Relaxed structures from a DFT study of RuO(chd) adsorbed on Ru(0001)

They can include metastable forms and reference structures, such as a clean host or a free molecule. Learned potentials proposed many of the starting structures, and made any amorphous part.

A slab (C6H8ORu65), relaxed in rev-vdW-DF2 with the first 32 atoms held:
80
Lattice="10.8425 0 0 -5.4212 9.3898 0 0 0 25" pbc="T T F"
Ru 0 1.565 6
Ru 2.711 1.565 6
Ru 5.421 1.565 6
Ru 8.132 1.565 6
Ru -1.355 3.912 6
Ru 1.355 3.912 6
Ru 4.066 3.912 6
Ru 6.777 3.912 6
Ru -2.711 6.26 6
Ru 0 6.26 6
Ru 2.711 6.26 6
Ru 5.421 6.26 6
Ru -4.066 8.607 6
Ru -1.355 8.607 6
Ru 1.355 8.607 6
Ru 4.066 8.607 6
Ru 1.355 0.783 8.138
Ru 4.066 0.783 8.138
Ru 6.777 0.783 8.138
Ru 9.487 0.783 8.138
Ru 0 3.13 8.138
Ru 2.711 3.13 8.138
Ru 5.421 3.13 8.138
Ru 8.132 3.13 8.138
Ru -1.355 5.477 8.138
Ru 1.355 5.477 8.138
Ru 4.066 5.477 8.138
Ru 6.777 5.477 8.138
Ru -2.711 7.825 8.138
Ru 0 7.825 8.138
Ru 2.711 7.825 8.138
Ru 5.421 7.825 8.138
Ru 8.133 1.539 10.245
Ru -2.706 6.253 10.246
Ru 0.006 1.572 10.276
Ru 2.715 1.564 10.265
Ru 5.429 1.562 10.265
Ru -1.34 3.907 10.274
Ru 1.357 3.909 10.275
Ru 4.072 3.907 10.272
Ru 6.772 3.911 10.273
Ru 5.429 6.249 10.274
Ru 0.018 6.254 10.262
Ru 2.726 6.255 10.276
Ru -4.06 8.598 10.279
Ru -1.353 8.597 10.271
Ru 1.355 8.602 10.264
Ru 4.077 8.597 10.277
Ru 9.502 0.747 12.33
Ru 1.356 0.793 12.329
Ru 4.071 0.789 12.325
Ru 6.77 0.77 12.322
Ru 8.054 3.027 12.33
Ru 2.694 3.126 12.334
Ru 5.407 3.11 12.34
Ru 1.374 5.494 12.333
Ru 4.092 5.469 12.332
Ru 0.012 7.825 12.326
Ru 2.705 7.812 12.333
Ru 5.42 7.832 12.333
Ru -2.711 7.859 12.331
Ru 0.037 3.112 12.382
Ru -1.334 5.529 12.382
Ru 6.807 5.459 12.409
O -2.595 5.608 13.953
Ru -1.716 3.87 14.365
H 9.47 0.999 14.943
H 0.706 2.395 15.082
C 9.469 1.973 15.448
C -0.207 2.777 15.548
H 7.292 2.066 15.7
C 8.247 2.556 15.902
C 8.329 3.87 16.416
H 0.758 4.456 16.466
H 7.392 4.416 16.558
C 0.002 3.701 16.73
H -1.252 5.471 17.052
C -1.313 4.379 17.184
H 0.437 3.105 17.553
H -1.482 4.217 18.265

A slab (C6H8ORu65), relaxed in rev-vdW-DF2 with the first 32 atoms held:
80
Lattice="10.8425 0 0 -5.4212 9.3898 0 0 0 25" pbc="T T F"
Ru 0 1.565 6
Ru 2.711 1.565 6
Ru 5.421 1.565 6
Ru 8.132 1.565 6
Ru -1.355 3.912 6
Ru 1.355 3.912 6
Ru 4.066 3.912 6
Ru 6.777 3.912 6
Ru -2.711 6.26 6
Ru 0 6.26 6
Ru 2.711 6.26 6
Ru 5.421 6.26 6
Ru -4.066 8.607 6
Ru -1.355 8.607 6
Ru 1.355 8.607 6
Ru 4.066 8.607 6
Ru 1.355 0.783 8.138
Ru 4.066 0.783 8.138
Ru 6.777 0.783 8.138
Ru 9.487 0.783 8.138
Ru 0 3.13 8.138
Ru 2.711 3.13 8.138
Ru 5.421 3.13 8.138
Ru 8.132 3.13 8.138
Ru -1.355 5.477 8.138
Ru 1.355 5.477 8.138
Ru 4.066 5.477 8.138
Ru 6.777 5.477 8.138
Ru -2.711 7.825 8.138
Ru 0 7.825 8.138
Ru 2.711 7.825 8.138
Ru 5.421 7.825 8.138
Ru 8.156 1.569 10.243
Ru -1.353 8.6 10.234
Ru 0.001 1.563 10.267
Ru 2.717 1.57 10.262
Ru 5.415 1.566 10.269
Ru -1.348 3.906 10.268
Ru 1.364 3.909 10.273
Ru 4.077 3.904 10.275
Ru 6.778 3.905 10.277
Ru -2.708 6.268 10.286
Ru 0.007 6.262 10.271
Ru 2.718 6.259 10.275
Ru 5.427 6.256 10.268
Ru -4.049 8.593 10.286
Ru 1.357 8.593 10.274
Ru 4.072 8.605 10.274
Ru 1.328 0.8 12.321
Ru 6.84 0.81 12.321
Ru 9.495 0.778 12.327
Ru 0.008 3.132 12.332
Ru 2.719 3.119 12.333
Ru 8.141 3.134 12.326
Ru -1.35 5.433 12.326
Ru 1.35 5.49 12.333
Ru 4.072 5.474 12.331
Ru 6.781 5.489 12.335
Ru 2.695 7.814 12.345
Ru 5.443 7.82 12.336
Ru 4.027 0.837 12.399
Ru 5.41 3.106 12.356
Ru -2.779 7.782 12.407
Ru 0.053 7.774 12.42
O -1.312 8.635 13.664
Ru 5.785 0.363 14.417
H 4.349 2.408 15.824
H 6.854 2.532 15.926
H 8.14 0.345 16.027
C 4.908 1.495 16.047
H 1.39 7.604 16.001
C 6.332 1.589 16.097
C 0.858 8.548 16.145
C 7.056 0.357 16.154
H 3.182 0.27 16.372
H -1.07 7.665 16.435
C 4.173 0.423 16.827
C -0.467 8.473 16.878
H 3.986 0.799 17.85
H -0.276 8.175 17.925

A slab (C6H8ORu65), relaxed in rev-vdW-DF2 with the first 32 atoms held:
80
Lattice="10.8425 0 0 -5.4212 9.3898 0 0 0 25" pbc="T T F"
Ru 0 1.565 6
Ru 2.711 1.565 6
Ru 5.421 1.565 6
Ru 8.132 1.565 6
Ru -1.355 3.912 6
Ru 1.355 3.912 6
Ru 4.066 3.912 6
Ru 6.777 3.912 6
Ru -2.711 6.26 6
Ru 0 6.26 6
Ru 2.711 6.26 6
Ru 5.421 6.26 6
Ru -4.066 8.607 6
Ru -1.355 8.607 6
Ru 1.355 8.607 6
Ru 4.066 8.607 6
Ru 1.355 0.783 8.138
Ru 4.066 0.783 8.138
Ru 6.777 0.783 8.138
Ru 9.487 0.783 8.138
Ru 0 3.13 8.138
Ru 2.711 3.13 8.138
Ru 5.421 3.13 8.138
Ru 8.132 3.13 8.138
Ru -1.355 5.477 8.138
Ru 1.355 5.477 8.138
Ru 4.066 5.477 8.138
Ru 6.777 5.477 8.138
Ru -2.711 7.825 8.138
Ru 0 7.825 8.138
Ru 2.711 7.825 8.138
Ru 5.421 7.825 8.138
Ru 2.702 6.265 10.215
Ru 0.007 1.56 10.27
Ru 2.717 1.555 10.262
Ru 5.429 1.56 10.265
Ru 8.132 1.563 10.267
Ru -1.353 3.909 10.268
Ru 1.356 3.914 10.283
Ru 4.077 3.904 10.275
Ru 6.777 3.908 10.28
Ru 0.013 6.247 10.288
Ru -2.702 6.257 10.274
Ru 5.439 6.261 10.258
Ru -4.053 8.61 10.266
Ru -1.359 8.603 10.274
Ru 1.378 8.598 10.287
Ru 4.056 8.601 10.28
Ru 1.344 0.792 12.328
Ru 4.076 0.767 12.336
Ru 6.795 0.768 12.329
Ru 9.474 0.765 12.333
Ru -0.001 3.142 12.333
Ru 8.125 3.122 12.333
Ru -1.337 5.474 12.336
Ru 4.117 5.493 12.331
Ru 6.76 5.484 12.343
Ru -2.716 7.81 12.333
Ru -0.032 7.842 12.328
Ru 5.467 7.848 12.323
Ru 2.672 3.074 12.361
Ru 5.429 3.153 12.38
Ru 1.288 5.433 12.412
Ru 2.712 7.884 12.417
O 2.718 6.198 13.623
Ru 3.943 4.152 14.402
H 4.078 0.73 14.588
H 1.887 1.375 14.923
H 5.957 2.285 15.169
C 4.924 2.522 15.439
C 3.985 1.339 15.526
H 1.413 3.704 15.64
C 2.53 1.782 15.728
C 2.422 3.291 15.733
H 4.324 0.651 16.324
C 4.731 3.636 16.328
C 3.378 4.056 16.476
H 2.122 1.384 16.675
H 5.559 4.227 16.726
H 3.132 4.999 16.969

A slab (C6H8ORu65), relaxed in rev-vdW-DF2 with the first 32 atoms held:
80
Lattice="10.8425 0 0 -5.4212 9.3898 0 0 0 25" pbc="T T F"
Ru 0 1.565 6
Ru 2.711 1.565 6
Ru 5.421 1.565 6
Ru 8.132 1.565 6
Ru -1.355 3.912 6
Ru 1.355 3.912 6
Ru 4.066 3.912 6
Ru 6.777 3.912 6
Ru -2.711 6.26 6
Ru 0 6.26 6
Ru 2.711 6.26 6
Ru 5.421 6.26 6
Ru -4.066 8.607 6
Ru -1.355 8.607 6
Ru 1.355 8.607 6
Ru 4.066 8.607 6
Ru 1.355 0.783 8.138
Ru 4.066 0.783 8.138
Ru 6.777 0.783 8.138
Ru 9.487 0.783 8.138
Ru 0 3.13 8.138
Ru 2.711 3.13 8.138
Ru 5.421 3.13 8.138
Ru 8.132 3.13 8.138
Ru -1.355 5.477 8.138
Ru 1.355 5.477 8.138
Ru 4.066 5.477 8.138
Ru 6.777 5.477 8.138
Ru -2.711 7.825 8.138
Ru 0 7.825 8.138
Ru 2.711 7.825 8.138
Ru 5.421 7.825 8.138
Ru 8.121 1.56 10.245
Ru 5.431 6.245 10.243
Ru 0.008 1.557 10.266
Ru 2.716 1.557 10.264
Ru 5.423 1.557 10.274
Ru -1.35 3.909 10.262
Ru 1.367 3.907 10.27
Ru 4.068 3.901 10.284
Ru 6.786 3.909 10.269
Ru -2.711 6.258 10.267
Ru 0.007 6.257 10.267
Ru 2.711 6.272 10.278
Ru -4.055 8.603 10.266
Ru -1.347 8.6 10.274
Ru 1.364 8.598 10.271
Ru 4.075 8.607 10.262
Ru 4.06 0.771 12.331
Ru 6.765 0.791 12.327
Ru 2.705 3.111 12.329
Ru 5.435 3.107 12.333
Ru 8.136 3.123 12.321
Ru 0.009 3.157 12.326
Ru 4.064 5.437 12.318
Ru -1.353 5.478 12.332
Ru 1.336 5.464 12.335
Ru 6.79 5.469 12.324
Ru -2.704 7.805 12.336
Ru 0.02 7.818 12.331
Ru 1.346 0.745 12.378
Ru 9.486 0.872 12.358
Ru 2.741 7.795 12.407
Ru 5.446 7.766 12.416
O 4.136 7.561 13.952
Ru 4.916 9.34 14.449
H -0.144 2.789 15.053
H 1.924 1.375 15.163
C 1.008 0.993 15.624
C -0.15 1.816 15.556
H 8.518 1.75 15.818
C 9.466 1.24 16.004
H -3.462 8.678 16.511
C 4.1 9.3 16.483
H 3.152 8.773 16.63
C 1.204 0.04 16.786
H 5.353 7.659 17.026
C 5.303 8.743 17.214
H 1.633 0.614 17.628
H 5.146 8.851 18.304

A slab (C6H8ORu65), relaxed in rev-vdW-DF2 with the first 32 atoms held:
80
Lattice="10.8425 0 0 -5.4212 9.3898 0 0 0 25" pbc="T T F"
Ru 0 1.565 6
Ru 2.711 1.565 6
Ru 5.421 1.565 6
Ru 8.132 1.565 6
Ru -1.355 3.912 6
Ru 1.355 3.912 6
Ru 4.066 3.912 6
Ru 6.777 3.912 6
Ru -2.711 6.26 6
Ru 0 6.26 6
Ru 2.711 6.26 6
Ru 5.421 6.26 6
Ru -4.066 8.607 6
Ru -1.355 8.607 6
Ru 1.355 8.607 6
Ru 4.066 8.607 6
Ru 1.355 0.783 8.138
Ru 4.066 0.783 8.138
Ru 6.777 0.783 8.138
Ru 9.487 0.783 8.138
Ru 0 3.13 8.138
Ru 2.711 3.13 8.138
Ru 5.421 3.13 8.138
Ru 8.132 3.13 8.138
Ru -1.355 5.477 8.138
Ru 1.355 5.477 8.138
Ru 4.066 5.477 8.138
Ru 6.777 5.477 8.138
Ru -2.711 7.825 8.138
Ru 0 7.825 8.138
Ru 2.711 7.825 8.138
Ru 5.421 7.825 8.138
Ru 0.003 1.565 10.261
Ru 2.717 1.558 10.263
Ru 5.435 1.564 10.261
Ru 8.139 1.555 10.266
Ru -1.351 3.911 10.277
Ru 1.373 3.907 10.275
Ru 4.054 3.905 10.279
Ru 6.786 3.914 10.279
Ru -2.705 6.25 10.274
Ru 0.008 6.254 10.27
Ru 2.716 6.256 10.264
Ru 5.429 6.254 10.269
Ru -4.059 8.6 10.264
Ru -1.35 8.595 10.262
Ru 1.36 8.606 10.269
Ru 4.074 8.608 10.268
Ru 4.173 0.72 12.343
Ru 6.764 0.782 12.33
Ru 9.512 0.784 12.333
Ru 8.136 3.112 12.333
Ru -0.028 3.155 12.328
Ru 5.463 3.161 12.327
Ru -1.34 5.454 12.324
Ru 1.346 5.498 12.331
Ru 4.09 5.501 12.335
Ru 6.766 5.46 12.331
Ru 0.029 7.823 12.327
Ru 2.719 7.826 12.33
Ru 5.397 7.825 12.325
Ru 1.243 0.71 12.356
Ru 2.716 3.21 12.412
Ru -2.699 7.848 12.399
Ru 2.757 1.337 14.283
H -2.954 7.413 14.332
O 2.89 3.195 14.367
H -0.459 7.603 14.778
C -2.5 8.352 14.783
H 5.608 0.401 15.343
H -4.553 8.899 15.401
C -1.172 8.093 15.472
C -3.486 9.116 15.486
C -0.565 9.378 16.04
C 3.804 1.027 16.31
H -1.349 7.358 16.281
C 2.428 0.744 16.375
H 4.145 1.972 16.743
H 1.73 1.397 16.902
H -0.019 9.165 16.979

A slab (C6H8ORu65), relaxed in rev-vdW-DF2 with the first 32 atoms held:
80
Lattice="10.8425 0 0 -5.4212 9.3898 0 0 0 25" pbc="T T F"
Ru 0 1.565 6
Ru 2.711 1.565 6
Ru 5.421 1.565 6
Ru 8.132 1.565 6
Ru -1.355 3.912 6
Ru 1.355 3.912 6
Ru 4.066 3.912 6
Ru 6.777 3.912 6
Ru -2.711 6.26 6
Ru 0 6.26 6
Ru 2.711 6.26 6
Ru 5.421 6.26 6
Ru -4.066 8.607 6
Ru -1.355 8.607 6
Ru 1.355 8.607 6
Ru 4.066 8.607 6
Ru 1.355 0.783 8.138
Ru 4.066 0.783 8.138
Ru 6.777 0.783 8.138
Ru 9.487 0.783 8.138
Ru 0 3.13 8.138
Ru 2.711 3.13 8.138
Ru 5.421 3.13 8.138
Ru 8.132 3.13 8.138
Ru -1.355 5.477 8.138
Ru 1.355 5.477 8.138
Ru 4.066 5.477 8.138
Ru 6.777 5.477 8.138
Ru -2.711 7.825 8.138
Ru 0 7.825 8.138
Ru 2.711 7.825 8.138
Ru 5.421 7.825 8.138
Ru -1.338 3.916 10.233
Ru 1.365 8.596 10.247
Ru 0 1.558 10.273
Ru 2.711 1.566 10.265
Ru 5.429 1.561 10.284
Ru 8.141 1.56 10.285
Ru 1.371 3.912 10.278
Ru 4.076 3.906 10.265
Ru 6.786 3.911 10.257
Ru -2.714 6.255 10.266
Ru -0.001 6.257 10.268
Ru 2.701 6.258 10.274
Ru 5.427 6.255 10.265
Ru -4.059 8.602 10.256
Ru -1.352 8.608 10.274
Ru 4.073 8.607 10.273
Ru 1.359 0.78 12.324
Ru 4.023 0.758 12.336
Ru 0.034 3.144 12.319
Ru 2.676 3.109 12.321
Ru -1.356 5.455 12.321
Ru 1.335 5.483 12.33
Ru 4.038 5.488 12.344
Ru -2.694 7.84 12.321
Ru 0.008 7.843 12.329
Ru 2.712 7.799 12.318
Ru 5.413 7.858 12.313
Ru 6.626 0.677 12.382
Ru 9.568 0.736 12.422
Ru 5.426 3.12 12.428
Ru 8.157 3.285 12.364
Ru 6.781 5.523 12.389
Ru 7.671 1.864 14.172
C 5.318 4.804 14.284
H 4.294 5.302 14.319
O 9.243 0.94 14.372
C 6.446 5.678 14.542
C 5.312 3.405 14.65
H 6.144 6.715 14.747
H 4.327 2.949 14.808
H -2.386 4.873 14.832
C 7.578 5.17 15.434
C 6.419 2.892 15.485
H 6.079 2.052 16.121
H -2.923 5.995 16.08
C 7.148 3.97 16.288
H 8.024 3.549 16.808
H 6.453 4.32 17.078
